Relaxed point defects in Zr3SiAl2 (Cmcm)

Each is one defect in a periodic cell, named by the atoms that it adds and removes. Nearby atoms may have rearranged, and its site needn't be the most stable one. Unless it was free, the lattice is the bulk crystal's, which may come from another functional.

One Zr vacancy (Al20Si10Zr29), relaxed in r2SCAN:
59
Lattice="0 -10.2791 0 -9.579 5.1396 0 0 0 -11.7067" pbc="T T T"
Zr -5.771 -6.596 -10.651
Zr -1.928 -6.583 -10.654
Al -3.85 -4.302 -10.725
Al 0 -4.333 -10.737
Zr -3.808 -1.456 -10.651
Zr 0 -1.546 -10.671
Zr -7.651 -1.444 -10.654
Al -5.729 0.838 -10.725
Al -7.896 -4.277 -10.584
Al -1.683 0.863 -10.584
Si -7.661 -6.002 -8.78
Si -3.842 -5.901 -8.78
Si 0 -5.873 -8.78
Zr -5.755 -3.604 -8.78
Zr -1.918 -3.635 -8.78
Si -1.918 -0.862 -8.78
Si -5.737 -0.762 -8.78
Zr -7.661 1.504 -8.78
Zr -3.824 1.536 -8.78
Al -7.896 -4.277 -6.976
Al -1.683 0.863 -6.976
Zr -5.771 -6.596 -6.91
Zr -1.928 -6.583 -6.906
Zr -3.808 -1.456 -6.91
Zr 0 -1.546 -6.889
Zr -7.651 -1.444 -6.906
Al -3.85 -4.302 -6.835
Al 0 -4.333 -6.823
Al -5.729 0.838 -6.835
Al -3.851 -5.966 -4.876
Al 0 -5.991 -4.88
Al -7.684 -5.942 -4.906
Zr -5.803 -3.672 -4.862
Al -5.728 -0.826 -4.876
Al -1.895 -0.803 -4.906
Zr -3.776 1.468 -4.862
Zr 0 -8.808 -4.75
Zr -1.919 -3.668 -4.821
Zr -7.66 1.472 -4.821
Zr -5.762 -6.686 -2.927
Zr -1.929 -6.685 -2.927
Si -7.652 -4.395 -2.927
Si -3.86 -4.375 -2.927
Si 0 -4.394 -2.927
Zr 0 -1.564 -2.927
Zr -7.65 -1.545 -2.927
Zr -3.817 -1.546 -2.927
Si -1.927 0.745 -2.927
Si -5.72 0.764 -2.927
Zr 0 -8.808 -1.103
Al -3.851 -5.966 -0.977
Al 0 -5.991 -0.974
Zr -5.803 -3.672 -0.991
Zr -1.919 -3.668 -1.032
Al -5.728 -0.826 -0.977
Zr -7.66 1.472 -1.032
Zr -3.776 1.468 -0.991
Al -7.684 -5.942 -0.948
Al -1.895 -0.803 -0.948

One Al vacancy (Al19Si10Zr30, net moment 1.1 μB), relaxed in r2SCAN:
59
Lattice="0 -10.2791 0 -9.579 5.1396 0 0 0 -11.7067" pbc="T T T"
Zr -5.742 -6.606 -10.67
Zr -1.911 -6.607 -10.651
Al -7.666 -4.308 -10.733
Al -3.824 -4.31 -10.731
Al 0 -4.297 -10.723
Zr -7.668 -1.468 -10.651
Zr -3.837 -1.467 -10.67
Zr 0 -1.468 -10.667
Al -5.755 0.829 -10.731
Al -1.913 0.832 -10.733
Zr 0 -8.718 -8.771
Si -7.664 -5.894 -8.782
Si -3.825 -5.892 -8.772
Si 0 -5.881 -8.775
Zr -5.748 -3.591 -8.775
Zr -1.906 -3.586 -8.773
Si -5.754 -0.753 -8.772
Si -1.915 -0.754 -8.782
Zr -3.831 1.548 -8.775
Zr -7.673 1.553 -8.773
Zr -5.746 -6.606 -6.897
Zr -1.894 -6.614 -6.889
Zr -7.685 -1.474 -6.889
Zr -3.833 -1.466 -6.897
Zr 0 -1.497 -6.896
Al 0 -4.358 -6.813
Al -7.668 -4.316 -6.824
Al -3.821 -4.311 -6.821
Al -5.758 0.829 -6.821
Al -1.911 0.823 -6.824
Al -7.665 -5.991 -4.874
Al -3.816 -5.979 -4.876
Al -1.914 -0.852 -4.874
Al -5.763 -0.839 -4.876
Zr 0 -8.8 -4.819
Zr -5.752 -3.676 -4.809
Zr -1.871 -3.721 -4.798
Zr -7.708 1.419 -4.798
Zr -3.828 1.463 -4.809
Zr -1.839 -6.671 -2.969
Zr -7.74 -1.532 -2.969
Zr -5.738 -6.686 -2.919
Si -7.671 -4.377 -2.935
Si -3.824 -4.38 -2.931
Si 0 -4.399 -2.91
Zr 0 -1.553 -2.919
Zr -3.841 -1.547 -2.919
Si -5.755 0.759 -2.931
Si -1.908 0.763 -2.935
Zr 0 -8.793 -1.061
Zr -5.743 -3.677 -1.053
Zr -3.836 1.463 -1.053
Al -7.663 -5.96 -0.979
Al -3.798 -5.971 -0.991
Al 0 -5.946 -0.954
Zr -1.906 -3.656 -1.042
Al -5.781 -0.831 -0.991
Al -1.916 -0.82 -0.979
Zr -7.673 1.484 -1.042

One Si vacancy (Al20Si9Zr30, net moment 1.4 μB), relaxed in r2SCAN:
59
Lattice="0 -10.2791 0 -9.579 5.1396 0 0 0 -11.7067" pbc="T T T"
Zr -5.734 -6.607 -10.66
Zr -1.888 -6.623 -10.664
Al -7.658 -4.313 -10.735
Al -3.827 -4.311 -10.734
Al 0 -4.343 -10.68
Zr -7.691 -1.483 -10.664
Zr -3.845 -1.468 -10.66
Al -5.752 0.828 -10.734
Al -1.921 0.827 -10.735
Zr 0 -1.48 -10.649
Zr 0 -8.8 -8.78
Si -7.65 -5.886 -8.78
Si -3.789 -5.885 -8.78
Zr -5.753 -3.58 -8.78
Zr -1.942 -3.537 -8.78
Si -5.79 -0.745 -8.78
Si -1.929 -0.747 -8.78
Zr -7.637 1.602 -8.78
Zr -3.826 1.56 -8.78
Zr -5.734 -6.607 -6.9
Zr -1.888 -6.623 -6.896
Al 0 -4.343 -6.88
Zr -7.691 -1.483 -6.896
Zr -3.845 -1.468 -6.9
Zr 0 -1.48 -6.911
Al -7.658 -4.313 -6.825
Al -3.827 -4.311 -6.826
Al -5.752 0.828 -6.826
Al -1.921 0.827 -6.825
Al -7.662 -5.972 -4.879
Al -3.819 -5.971 -4.88
Al 0 -5.952 -4.887
Al -5.76 -0.831 -4.88
Al -1.917 -0.832 -4.879
Zr 0 -8.799 -4.814
Zr -5.747 -3.675 -4.807
Zr -1.899 -3.668 -4.813
Zr -7.68 1.472 -4.813
Zr -3.832 1.465 -4.807
Zr -5.744 -6.692 -2.927
Zr -1.907 -6.692 -2.927
Si -7.668 -4.39 -2.927
Si -3.822 -4.387 -2.927
Si 0 -4.376 -2.927
Zr -7.672 -1.553 -2.927
Zr -3.835 -1.552 -2.927
Zr 0 -1.55 -2.927
Si -1.911 0.749 -2.927
Si -5.757 0.752 -2.927
Zr 0 -8.799 -1.039
Al -7.662 -5.972 -0.974
Al -3.819 -5.971 -0.973
Al 0 -5.952 -0.966
Zr -5.747 -3.675 -1.046
Zr -1.899 -3.668 -1.041
Al -5.76 -0.831 -0.973
Al -1.917 -0.832 -0.974
Zr -7.68 1.472 -1.041
Zr -3.832 1.465 -1.046
